Relaxed structures from a DFT study of Be on Ta's site in Ta2O5 (C2/c)

They can include metastable forms and reference structures, such as a clean host or a free molecule. Learned potentials proposed many of the starting structures, and made any amorphous part.

A periodic cell (BeO50Ta19, charge -3), relaxed in r2SCAN:
70
Lattice="6.4114 -7.3006 0.0282 -7.7548 -2.4335 5.341 -5.068 -7.3006 -5.3974" pbc="T T T"
Ta -0.72 -13.463 -4.13
Be 2.104 -12.846 -4.12
O 1.031 -13.98 -4.049
Ta -3.632 -11.018 -3.919
O -1.766 -14.978 -3.382
O -1.781 -10.104 -3.396
O 2.112 -11.886 -2.889
O -4.292 -9.471 -2.853
O -0.781 -12.456 -2.557
O -7.165 -10.011 -2.596
O -0.749 -7.617 -2.532
O -3.285 -11.834 -2.019
O 3.144 -9.402 -1.996
O -3.26 -6.979 -1.845
Ta -1.454 -10.981 -1.45
Ta -7.848 -8.524 -1.461
Ta -1.532 -6.101 -1.533
O -6.065 -12.648 -1.393
O 0.342 -10.26 -1.374
O -6.082 -7.788 -1.39
Ta 2.117 -10.985 -1.326
Ta -4.293 -8.472 -1.3
O 0.324 -5.41 -1.299
Ta -4.348 -13.503 -1.17
Ta 2.077 -6.052 -1.228
O -8.816 -11.861 -0.772
O -2.429 -14.27 -0.678
O -2.455 -9.407 -0.699
O 3.962 -6.954 -0.665
O -2.458 -4.511 -0.699
O -4.961 -9.983 -0.151
O -4.949 -5.145 -0.172
O -5.031 -14.832 -0.104
O 1.469 -7.594 -0.12
O 1.44 -2.749 -0.123
O -7.861 -14.319 0.112
O -1.393 -11.891 0.133
O -7.785 -9.468 0.108
O -1.441 -2.157 0.115
O -1.417 -7.016 0.151
O -10.235 -10.211 0.553
O -3.917 -12.493 0.676
O -3.963 -7.654 0.703
O 2.443 -5.225 0.686
O -3.954 -2.791 0.672
Ta -8.582 -10.963 1.203
Ta -2.106 -8.494 1.2
Ta -8.521 -6.118 1.241
Ta -2.123 -3.667 1.217
O -6.732 -11.679 1.265
O -0.337 -9.262 1.329
O -6.721 -6.798 1.312
O -0.347 -4.379 1.333
Ta -4.99 -10.959 1.406
Ta -4.973 -6.062 1.437
Ta 1.433 -8.562 1.451
O -3.128 -10.062 1.997
O -3.093 -5.226 1.971
O -9.358 -7.582 2.067
O -5.652 -9.487 2.547
O 0.792 -7.074 2.576
O -5.589 -4.608 2.566
O -2.096 -7.592 2.816
O -8.471 -5.078 2.778
O -4.617 -6.977 3.352
O -4.601 -2.104 3.353
Ta -2.773 -10.913 3.904
Ta -2.755 -6.081 3.928
O -1.004 -10.21 4.033
Ta -5.651 -3.613 4.208

A periodic cell (BeO50Ta19, charge -1), relaxed in r2SCAN:
70
Lattice="6.4114 -7.3006 0.0282 -7.7548 -2.4335 5.341 -5.068 -7.3006 -5.3974" pbc="T T T"
Ta -0.616 -13.503 -4.13
Ta -3.626 -10.964 -4.052
O -5.417 -7.005 -3.987
Be -3.808 -6.764 -3.81
O -1.814 -14.942 -3.36
O -1.819 -10.093 -3.431
O 2.244 -11.785 -2.997
O -4.311 -9.493 -2.864
O -0.744 -12.423 -2.59
O -7.191 -9.993 -2.602
O -0.79 -7.634 -2.542
O -3.304 -11.821 -2.079
O -3.332 -6.967 -2.143
O 3.168 -9.364 -2.014
Ta -1.34 -10.898 -1.515
Ta -7.846 -8.502 -1.495
Ta -1.481 -6.089 -1.549
O 0.405 -10.209 -1.4
O -6.095 -7.803 -1.357
Ta -4.188 -13.243 -1.277
O -6.038 -12.775 -1.269
Ta 2.195 -10.965 -1.336
Ta -4.282 -8.49 -1.322
O 0.326 -5.41 -1.282
Ta 2.099 -6.03 -1.227
O -2.46 -9.387 -0.753
O -2.57 -14.301 -0.654
O -8.874 -11.842 -0.745
O 3.952 -6.946 -0.654
O -2.449 -4.519 -0.709
O -4.979 -9.996 -0.179
O -4.936 -5.135 -0.235
O 1.384 -2.727 -0.227
O 1.449 -7.552 -0.101
O -1.43 -11.881 0.028
O -7.841 -14.383 0.091
O -7.887 -9.442 0.094
O -1.482 -7.019 0.103
O -1.441 -2.167 0.085
O -10.442 -10.121 0.618
O -3.967 -7.628 0.629
O -3.964 -2.777 0.594
O -3.951 -12.496 0.659
O 2.434 -5.196 0.674
O -5.126 -14.904 1.164
Ta -8.612 -10.922 1.164
Ta -2.116 -8.5 1.196
Ta -8.502 -6.066 1.228
Ta -2.103 -3.665 1.209
O -6.795 -11.627 1.27
O -0.344 -9.237 1.303
O -6.705 -6.745 1.255
Ta -5.024 -10.932 1.402
Ta 1.434 -8.545 1.434
Ta -4.952 -6.047 1.381
O -0.346 -4.376 1.351
O -3.16 -10.031 1.967
O -3.097 -5.198 1.979
O -9.224 -7.545 2.102
O -5.669 -9.472 2.547
O -5.61 -4.571 2.513
O 0.739 -7.109 2.683
O -8.444 -5.005 2.74
O -2.114 -7.56 2.791
O -4.62 -6.953 3.33
O -4.617 -2.105 3.334
Ta -2.777 -10.893 3.898
Ta -2.778 -6.094 3.942
O -1.007 -10.14 4.007
Ta -5.675 -3.581 4.111

A periodic cell (BeO50Ta19, charge +3), relaxed in r2SCAN:
70
Lattice="6.4114 -7.3006 0.0282 -7.7548 -2.4335 5.341 -5.068 -7.3006 -5.3974" pbc="T T T"
Ta -0.635 -13.438 -4.16
Ta -3.56 -10.864 -4.06
O -5.425 -6.891 -3.957
Be -4.084 -7.582 -3.507
O -1.805 -10.009 -3.421
O -1.827 -14.889 -3.328
O -4.276 -9.16 -2.983
O -0.812 -12.376 -2.585
O -0.856 -7.554 -2.602
O -7.183 -9.946 -2.541
O -3.323 -11.616 -2.062
O 3.12 -9.464 -2.023
O -3.392 -7.005 -2.001
Ta -1.317 -10.847 -1.544
Ta -7.869 -8.41 -1.478
Ta -1.613 -6.163 -1.455
O 0.447 -10.2 -1.429
O 0.203 -5.39 -1.408
Ta -4.211 -13.031 -1.261
O -6.082 -12.701 -1.277
O -6.099 -7.811 -1.262
Ta 1.984 -5.977 -1.226
Ta -4.322 -8.58 -1.147
Ta 2.194 -10.77 -0.876
O -2.556 -14.151 -0.702
O -8.925 -11.775 -0.731
O -2.452 -9.376 -0.695
O -2.509 -4.501 -0.671
O 3.931 -6.946 -0.635
O -4.994 -10.117 -0.184
O -4.972 -5.146 -0.238
O 1.394 -2.631 -0.228
O 1.407 -7.489 -0.083
O -7.849 -14.32 0.109
O -1.435 -11.784 0.081
O -7.985 -9.397 0.114
O -1.49 -2.187 0.14
O -10.615 -8.577 0.231
O -1.496 -7.018 0.158
O 2.389 -5.114 0.635
O -3.981 -12.503 0.659
O -10.617 -10.023 0.682
O -3.985 -7.677 0.671
O -4.013 -2.698 0.746
Ta -8.443 -10.935 1.154
Ta -8.441 -5.918 1.163
O -6.752 -11.695 1.332
Ta -2.095 -8.559 1.265
O -10.872 -7.758 1.282
O -6.751 -6.78 1.277
Ta -2.005 -3.668 1.333
O -0.326 -9.213 1.368
Ta -4.966 -6.108 1.371
Ta -4.996 -10.919 1.515
O -0.266 -4.326 1.456
Ta 1.362 -8.303 1.57
O -3.163 -10.073 2.012
O -9.604 -7.472 1.981
O -3.135 -5.173 1.984
O -5.685 -4.551 2.38
O -5.688 -9.459 2.551
O 0.683 -6.958 2.707
O -2.155 -7.549 2.816
O -8.497 -5.062 2.778
O -4.679 -6.911 3.326
O -4.646 -2.065 3.345
Ta -2.808 -6.075 3.927
Ta -5.662 -3.63 3.94
Ta -2.77 -10.888 3.967
O -1.022 -10.176 4.006

A periodic cell (BeO50Ta19, charge -2, atomic moments summing to 0.8 μB), relaxed in r2SCAN:
70
Lattice="6.4114 -7.3006 0.0282 -7.7548 -2.4335 5.341 -5.068 -7.3006 -5.3974" pbc="T T T"
Ta -0.727 -13.444 -4.142
Be 2.102 -12.848 -4.114
O 1.016 -13.974 -4.043
Ta -3.649 -11.032 -3.878
O -1.77 -14.974 -3.369
O -1.782 -10.083 -3.386
O 2.117 -11.886 -2.883
O -4.313 -9.465 -2.849
O -0.804 -12.441 -2.566
O -7.179 -10.009 -2.582
O -0.74 -7.619 -2.547
O -3.296 -11.819 -2.028
O 3.149 -9.396 -1.99
O -3.255 -6.988 -1.855
Ta -7.851 -8.498 -1.478
Ta -1.53 -6.093 -1.537
O -6.071 -12.647 -1.391
Ta -1.441 -10.978 -1.43
O 0.344 -10.254 -1.37
O -6.094 -7.798 -1.354
Ta 2.125 -10.981 -1.326
Ta -4.285 -8.473 -1.3
O 0.32 -5.395 -1.314
Ta -4.36 -13.508 -1.162
Ta 2.073 -6.042 -1.246
O -8.829 -11.845 -0.766
O -2.437 -14.264 -0.686
O -2.466 -9.412 -0.696
O 3.953 -6.948 -0.665
O -2.458 -4.51 -0.697
O -4.979 -9.987 -0.155
O -4.949 -5.148 -0.18
O -5.035 -14.848 -0.106
O 1.462 -7.581 -0.133
O 1.475 -2.613 -0.04
O -7.874 -14.307 0.108
O -1.391 -11.897 0.142
O -7.923 -9.476 0.117
O -1.415 -7.022 0.141
O -1.441 -2.145 0.129
O -10.258 -10.2 0.574
O -3.911 -12.496 0.67
O -3.96 -7.665 0.697
O 2.422 -5.194 0.667
O -3.955 -2.781 0.676
Ta -8.481 -11.037 1.237
Ta -2.089 -8.491 1.201
Ta -2.14 -3.654 1.221
O -6.691 -11.709 1.277
O -0.33 -9.267 1.326
O -6.725 -6.812 1.303
Ta -8.523 -6.121 1.251
O -0.352 -4.368 1.312
Ta -4.942 -10.944 1.406
Ta 1.428 -8.537 1.435
Ta -4.966 -6.103 1.4
O -3.123 -10.063 1.994
O -3.112 -5.217 1.971
O -9.372 -7.594 2.053
O -5.655 -9.484 2.533
O -5.624 -4.63 2.528
O 0.79 -7.064 2.572
O -2.101 -7.583 2.812
O -8.478 -5.087 2.79
O -4.625 -6.968 3.341
O -4.622 -2.103 3.357
Ta -2.779 -10.913 3.914
Ta -2.767 -6.069 3.918
O -1.005 -10.204 4.005
Ta -5.661 -3.63 4.088

A periodic cell (BeO50Ta19, atomic moments summing to 0.9 μB), relaxed in r2SCAN:
70
Lattice="6.4114 -7.3006 0.0282 -7.7548 -2.4335 5.341 -5.068 -7.3006 -5.3974" pbc="T T T"
Ta -0.659 -13.448 -4.139
Ta -3.65 -10.933 -4.079
O -5.368 -6.746 -3.944
O -1.785 -14.934 -3.378
O -1.796 -10.085 -3.43
Be -4.119 -6.107 -3.238
O -4.3 -9.449 -2.893
O 2.008 -11.915 -2.748
O -0.814 -12.397 -2.568
O -7.169 -10.004 -2.572
O -0.853 -7.552 -2.599
O -3.319 -11.751 -2.093
O 3.136 -9.39 -2.026
O -3.365 -6.898 -1.988
Ta -1.339 -10.81 -1.594
Ta -7.841 -8.489 -1.519
O 0.367 -10.121 -1.353
O -6.085 -7.783 -1.375
Ta -1.514 -6.139 -1.41
O 0.273 -5.387 -1.426
Ta -4.168 -13.196 -1.337
O -6.027 -12.789 -1.296
Ta 2.14 -10.938 -1.253
Ta -4.306 -8.52 -1.306
Ta 2.057 -6.034 -1.239
O -8.82 -11.859 -0.799
O -2.455 -9.352 -0.766
O -2.512 -14.223 -0.712
O 3.959 -6.962 -0.654
O -2.456 -4.51 -0.719
O 1.384 -2.742 -0.269
O -4.963 -10.02 -0.184
O 1.43 -7.54 -0.119
O -4.973 -5.103 -0.144
O -7.856 -14.352 0.101
O -1.453 -11.782 0.054
O -7.84 -9.402 0.093
O -1.438 -7.032 0.149
O -1.442 -2.165 0.113
O -10.301 -10.264 0.496
O -3.995 -12.564 0.622
O 2.399 -5.182 0.646
O -3.949 -7.658 0.662
O -3.942 -2.753 0.698
Ta -8.601 -10.893 1.117
O -10.592 -8.041 1.073
Ta -8.431 -5.912 1.086
Ta -2.155 -8.581 1.246
Ta -2.124 -3.667 1.242
O -6.779 -11.67 1.258
O -0.345 -9.235 1.314
O -6.757 -6.783 1.255
O -0.349 -4.368 1.328
Ta -5.058 -10.969 1.406
Ta 1.422 -8.527 1.442
Ta -4.965 -6.084 1.418
O -9.575 -7.6 1.846
O -3.137 -10.105 1.96
O -3.092 -5.23 1.963
O -5.653 -9.487 2.536
O -5.609 -4.611 2.506
O 0.756 -7.088 2.648
O -8.539 -5.144 2.746
O -2.119 -7.602 2.796
O -4.624 -6.98 3.336
O -4.62 -2.074 3.342
Ta -2.808 -10.928 3.918
Ta -2.771 -6.094 3.928
O -1.037 -10.203 3.973
Ta -5.674 -3.578 4.088

A periodic cell (BeO50Ta19, charge +2, atomic moments summing to 0.9 μB), relaxed in r2SCAN:
70
Lattice="6.4114 -7.3006 0.0282 -7.7548 -2.4335 5.341 -5.068 -7.3006 -5.3974" pbc="T T T"
Ta -0.572 -13.498 -4.154
Ta -3.546 -10.9 -4.056
O -5.358 -6.964 -3.989
Be -3.927 -7.645 -3.612
O -1.775 -10.079 -3.407
O -1.808 -14.912 -3.342
O -4.244 -9.218 -2.971
O -0.744 -12.424 -2.577
O -0.834 -7.538 -2.596
O -7.172 -9.963 -2.541
O -3.286 -11.684 -2.038
O 3.096 -9.479 -2.039
O -3.347 -7.02 -2.05
Ta -1.316 -10.878 -1.576
Ta -7.85 -8.41 -1.48
O 0.449 -10.214 -1.443
Ta -1.607 -6.164 -1.444
O 0.218 -5.4 -1.407
O -6.068 -12.691 -1.292
O -6.078 -7.791 -1.3
Ta -4.218 -13.096 -1.234
Ta -4.314 -8.564 -1.161
Ta 1.997 -5.993 -1.202
Ta 2.184 -10.775 -0.865
O -8.876 -11.823 -0.757
O -2.484 -14.153 -0.707
O -2.438 -9.393 -0.706
O -2.516 -4.512 -0.702
O 3.948 -6.976 -0.626
O 1.376 -2.747 -0.258
O -4.996 -10.075 -0.177
O -4.976 -5.136 -0.206
O 1.415 -7.517 -0.08
O -7.818 -14.369 0.111
O -1.378 -11.772 0.102
O -7.922 -9.38 0.111
O -1.483 -7.02 0.145
O -1.507 -2.216 0.123
O -4.929 -14.79 0.19
O -10.464 -10.251 0.646
O -3.942 -12.449 0.656
O -3.968 -7.657 0.663
O 2.415 -5.159 0.651
O -4.015 -2.718 0.764
Ta -8.578 -10.87 1.131
Ta -8.424 -5.897 1.128
O -6.803 -11.673 1.291
Ta -2.129 -8.58 1.265
O -6.745 -6.779 1.296
Ta -1.994 -3.685 1.339
O -0.335 -9.21 1.365
O -11.086 -7.647 1.423
Ta -4.971 -6.069 1.432
Ta -5.086 -10.942 1.496
O -0.26 -4.352 1.46
Ta 1.359 -8.335 1.576
O -9.686 -7.475 1.86
O -3.161 -10.077 2.025
O -3.099 -5.197 1.977
O -5.614 -4.566 2.493
O -5.675 -9.468 2.57
O 0.694 -6.968 2.693
O -2.126 -7.56 2.807
O -8.513 -5.099 2.777
O -4.646 -6.949 3.338
O -4.652 -2.032 3.385
Ta -2.782 -10.917 3.94
Ta -2.792 -6.092 3.948
O -1.031 -10.202 4.03
Ta -5.653 -3.579 4.092

A periodic cell (BeO120Ta47, charge -3), relaxed in r2SCAN:
168
Lattice="-12.8228 0 -0.0563 -3.7247 7.3006 -10.7666 -3.7247 -7.3006 -10.7666" pbc="T T T"
O -7.788 0.639 -20.215
O -10.566 -0.365 -19.537
O -13.098 0.252 -18.986
O -15.971 -0.321 -18.712
O -12.085 -2.101 -18.184
O -18.478 0.316 -18.028
Ta -16.747 1.199 -17.719
Ta -10.253 -1.183 -17.609
O -8.479 -0.489 -17.515
O -14.896 1.89 -17.478
Ta -6.692 -1.172 -17.445
Ta -13.15 1.24 -17.402
O -17.671 -2.107 -16.883
O -11.245 0.338 -16.855
O -17.68 2.792 -16.875
O -7.354 -2.705 -16.305
O -13.739 -0.296 -16.29
O -7.353 2.147 -16.304
O -10.25 -2.175 -16.043
O -16.647 0.284 -16.023
O -10.239 2.696 -16.023
O -12.749 -2.805 -15.496
O -12.75 2.086 -15.487
O -6.372 -0.371 -15.434
Ta -17.302 -1.182 -14.977
Ta -17.338 3.622 -14.957
Ta -10.887 -3.675 -14.916
O -15.553 -1.966 -14.851
Ta -10.935 1.187 -14.918
O -9.116 -4.375 -14.828
O -9.142 0.49 -14.831
O -15.556 2.933 -14.832
Ta -7.334 -3.644 -14.733
Ta -13.775 -1.281 -14.715
Ta -7.37 1.184 -14.733
Ta -13.794 3.668 -14.718
O -5.524 -2.777 -14.151
O -11.934 -0.352 -14.187
O -11.891 4.495 -14.186
O -5.519 2.078 -14.146
O -14.426 -4.62 -13.624
O -8.039 -2.164 -13.609
O -14.454 0.253 -13.629
O -8.02 2.699 -13.607
O -14.384 5.128 -13.613
O -17.323 -5.13 -13.379
O -10.889 -2.715 -13.35
O -17.335 -0.282 -13.356
O -17.341 4.59 -13.376
O -10.9 2.137 -13.342
O -7.013 -4.522 -12.787
O -13.404 -2.092 -12.812
O -7.026 0.35 -12.772
O -13.409 2.753 -12.81
O -7.015 5.212 -12.78
Ta -11.574 -6.069 -12.221
O -9.801 -5.354 -12.162
Ta -5.174 -3.599 -12.215
O -16.225 -2.902 -12.166
Ta -11.634 -1.241 -12.225
O -9.826 -0.498 -12.162
Ta -5.176 1.219 -12.208
O -16.222 1.929 -12.162
Ta -11.561 3.651 -12.228
Ta -5.165 6.098 -12.21
Ta -14.44 1.228 -12.07
O -9.787 4.365 -12.144
Ta -8.027 -6.06 -12.045
Ta -14.511 -3.771 -11.955
Ta -8.072 -1.193 -12.041
Ta -8.016 3.666 -12.037
Ta -14.441 6.15 -11.987
O -12.577 -4.527 -11.467
O -6.189 -2.065 -11.462
O -12.611 0.341 -11.481
O -6.186 2.777 -11.464
O -12.554 5.162 -11.536
O -15.127 4.545 -10.994
O -15.178 -5.111 -10.905
O -8.693 -2.686 -10.913
O -15.115 -0.268 -10.942
O -8.699 2.16 -10.921
O -8.689 7.041 -10.924
O -11.525 -7.027 -10.657
O -11.546 -2.146 -10.652
O -11.565 2.681 -10.654
O -5.21 -4.562 -10.643
O -5.176 0.277 -10.624
O -5.17 5.138 -10.633
O -13.987 6.805 -10.218
O -7.713 -5.198 -10.124
O -14.07 -2.763 -10.115
O -7.687 -0.341 -10.094
O -14.091 2.079 -10.12
O -7.682 4.518 -10.096
Be -15.805 -5.539 -9.578
Ta -12.322 6.091 -9.564
Ta -5.809 -6.141 -9.532
O -10.456 -4.364 -9.453
Ta -12.255 -3.693 -9.516
Ta -5.845 -1.244 -9.526
Ta -12.252 1.196 -9.545
Ta -5.853 3.639 -9.515
O -10.476 5.346 -9.499
O -4.065 -1.938 -9.421
Ta -15.106 -1.239 -9.375
O -10.475 0.484 -9.441
Ta -8.703 1.194 -9.351
O -4.075 2.922 -9.423
Ta -15.122 3.634 -9.399
Ta -8.752 6.069 -9.352
Ta -8.689 -3.686 -9.348
O -6.856 -2.769 -8.773
O -13.279 -0.337 -8.798
O -6.861 2.085 -8.78
O -13.267 4.483 -8.806
O -13.098 -5.153 -8.695
O -2.967 -4.578 -8.285
O -9.365 -2.149 -8.238
O -2.962 0.265 -8.209
O -9.37 2.696 -8.237
O -2.949 5.135 -8.242
O -5.879 -5.128 -7.952
O -12.217 -2.646 -7.977
O -5.844 -0.269 -7.957
O -12.253 2.15 -7.969
O -5.843 4.584 -7.941
O -8.383 -4.519 -7.406
O -14.757 -2.093 -7.442
O -8.349 0.348 -7.409
O -14.768 2.771 -7.439
Ta -12.907 -1.203 -6.857
Ta -12.931 3.672 -6.868
Ta -6.495 -3.661 -6.837
Ta -6.51 1.227 -6.832
O -11.147 4.363 -6.768
Ta -2.941 -3.694 -6.716
O -4.727 -2.949 -6.734
Ta -9.363 -1.211 -6.662
O -11.139 -0.478 -6.74
O -4.735 1.937 -6.742
Ta -9.372 3.663 -6.664
Ta -2.957 1.233 -6.639
O -7.529 -2.087 -6.094
O -13.946 0.347 -6.12
O -7.526 2.769 -6.101
O -10.045 -2.701 -5.551
O -10.037 2.155 -5.559
O -3.634 -0.269 -5.532
O -12.924 -2.161 -5.282
O -6.505 0.264 -5.266
O -12.924 2.692 -5.3
O -2.618 -2.778 -4.687
O -9.013 -0.347 -4.716
O -2.612 2.086 -4.703
Ta -13.595 1.201 -4.175
O -5.407 -1.943 -4.06
Ta -7.193 -1.247 -4.147
O -11.819 0.491 -4.08
Ta -3.631 -1.252 -3.971
Ta -10.045 1.212 -3.969
O -1.789 -0.347 -3.382
O -8.188 2.084 -3.416
O -4.291 0.258 -2.843
O -7.18 -0.276 -2.581
O -9.678 0.348 -2.046
O -12.498 -0.496 -1.423
O -2.459 0.346 -0.702

A periodic cell (BeO120Ta47, charge -1), relaxed in r2SCAN:
168
Lattice="-12.8228 0 -0.0563 -3.7247 7.3006 -10.7666 -3.7247 -7.3006 -10.7666" pbc="T T T"
O -17.883 -0.383 -20.889
O -7.797 0.291 -20.11
Be -19.007 0.542 -19.982
O -10.601 -0.365 -19.531
O -13.107 0.288 -19.015
O -15.989 -0.331 -18.702
O -18.536 0.329 -18.308
O -12.104 -2.091 -18.18
Ta -16.676 1.217 -17.709
Ta -10.253 -1.182 -17.614
O -8.478 -0.509 -17.474
Ta -13.098 1.281 -17.455
O -14.874 1.904 -17.459
Ta -6.684 -1.174 -17.436
O -17.674 -2.086 -16.898
O -11.26 0.358 -16.86
O -17.662 2.778 -16.895
O -13.758 -0.273 -16.37
O -7.334 2.144 -16.361
O -7.337 -2.704 -16.29
O -16.688 0.269 -16.064
O -10.26 -2.167 -16.042
O -10.22 2.717 -16.039
O -12.755 -2.768 -15.487
O -6.353 -0.345 -15.478
O -12.747 2.109 -15.496
Ta -17.304 -1.208 -14.96
Ta -17.32 3.635 -14.977
Ta -10.891 -3.657 -14.915
Ta -10.91 1.234 -14.932
O -9.119 -4.351 -14.804
O -15.534 -1.933 -14.84
Ta -13.761 -1.199 -14.808
O -9.133 0.517 -14.832
Ta -7.353 1.217 -14.768
O -15.547 2.939 -14.846
Ta -7.324 -3.649 -14.724
Ta -13.783 3.666 -14.735
O -11.924 -0.331 -14.191
O -5.515 2.097 -14.166
O -11.916 4.531 -14.173
O -5.491 -2.78 -14.134
O -14.424 0.28 -13.656
O -8.005 -2.149 -13.613
O -8.021 2.708 -13.627
O -14.425 5.138 -13.605
O -14.447 -4.654 -13.492
O -17.311 -5.142 -13.375
O -10.908 -2.662 -13.359
O -17.313 -0.267 -13.369
O -17.337 4.602 -13.403
O -10.912 2.175 -13.345
O -6.993 -4.524 -12.77
O -13.429 -2.059 -12.836
O -6.987 0.358 -12.799
O -13.414 2.782 -12.809
O -7.01 5.203 -12.803
Ta -11.574 -6.088 -12.23
Ta -5.149 -3.666 -12.174
Ta -11.495 -1.13 -12.246
Ta -5.163 1.243 -12.218
O -16.204 1.943 -12.175
Ta -11.58 3.687 -12.228
Ta -5.172 6.092 -12.215
O -9.81 -5.361 -12.141
O -9.742 -0.437 -12.135
Ta -14.428 1.238 -12.08
O -9.8 4.38 -12.143
Ta -8.019 -6.064 -12.023
Ta -14.307 -3.502 -12.047
O -16.162 -3.047 -12.039
Ta -7.973 -1.193 -12.044
Ta -8.026 3.666 -12.049
Ta -14.467 6.131 -12.009
O -6.138 -2.085 -11.457
O -12.577 0.366 -11.506
O -6.193 2.777 -11.471
O -12.61 5.212 -11.491
O -12.692 -4.564 -11.426
O -15.082 -0.277 -10.967
O -15.144 4.568 -10.97
O -8.654 -2.676 -10.941
O -8.698 2.166 -10.924
O -8.708 7.031 -10.931
O -11.549 -2.142 -10.733
O -11.574 2.717 -10.66
O -5.174 5.113 -10.655
O -11.601 -7.013 -10.643
O -5.151 -4.665 -10.634
O -5.155 0.287 -10.638
O -7.687 -5.208 -10.124
O -14.059 -2.765 -10.113
O -7.654 -0.331 -10.093
O -14.092 2.084 -10.132
O -7.698 4.526 -10.103
O -15.256 -5.16 -9.614
Ta -12.343 6.1 -9.558
Ta -5.693 -6.216 -9.505
O -10.415 -4.328 -9.484
Ta -12.206 -3.653 -9.509
Ta -5.815 -1.21 -9.513
O -10.471 0.493 -9.457
Ta -12.243 1.218 -9.549
Ta -5.857 3.64 -9.518
O -10.523 5.394 -9.473
Ta -8.635 -3.683 -9.385
O -4.042 -1.92 -9.419
Ta -15.095 -1.208 -9.369
Ta -8.695 1.199 -9.355
O -4.085 2.914 -9.421
Ta -15.13 3.62 -9.393
Ta -8.748 6.072 -9.356
O -6.816 -2.765 -8.785
O -13.263 -0.313 -8.809
O -6.865 2.093 -8.773
O -13.295 4.506 -8.81
O -12.946 -5.129 -8.654
O -15.651 -4.492 -8.442
O -9.33 -2.147 -8.249
O -2.957 0.286 -8.218
O -9.375 2.688 -8.224
O -2.978 5.104 -8.206
O -5.804 -5.153 -7.955
O -12.175 -2.595 -7.993
O -12.246 2.175 -7.976
O -5.821 -0.251 -7.939
O -5.855 4.596 -7.948
O -14.721 -2.065 -7.451
O -8.334 -4.502 -7.429
O -8.334 0.355 -7.408
O -14.763 2.773 -7.439
Ta -6.449 -3.655 -6.873
Ta -12.88 -1.164 -6.859
Ta -12.932 3.681 -6.867
O -4.688 -2.946 -6.779
Ta -6.511 1.246 -6.824
O -11.152 4.377 -6.763
Ta -2.89 -3.665 -6.731
Ta -9.341 -1.21 -6.681
O -11.109 -0.454 -6.743
O -4.735 1.958 -6.732
Ta -9.38 3.671 -6.663
Ta -2.961 1.248 -6.638
O -7.501 -2.085 -6.089
O -13.938 0.363 -6.125
O -7.536 2.782 -6.079
O -10.034 -2.686 -5.551
O -3.634 -0.261 -5.537
O -10.051 2.2 -5.5
O -12.91 -2.152 -5.301
O -6.507 0.287 -5.251
O -12.929 2.71 -5.295
O -2.619 -2.783 -4.777
O -9.015 -0.322 -4.709
O -2.61 2.084 -4.7
Ta -7.182 -1.238 -4.162
Ta -13.592 1.201 -4.184
O -5.404 -1.933 -4.061
O -11.817 0.497 -4.08
Ta -3.623 -1.24 -3.978
Ta -10.044 1.201 -3.951
O -1.787 -0.35 -3.396
O -8.21 2.115 -3.376
O -4.278 0.261 -2.835
O -7.188 -0.269 -2.572
O -9.697 0.337 -2.025
O -12.507 -0.47 -1.414
O -2.458 0.322 -0.686
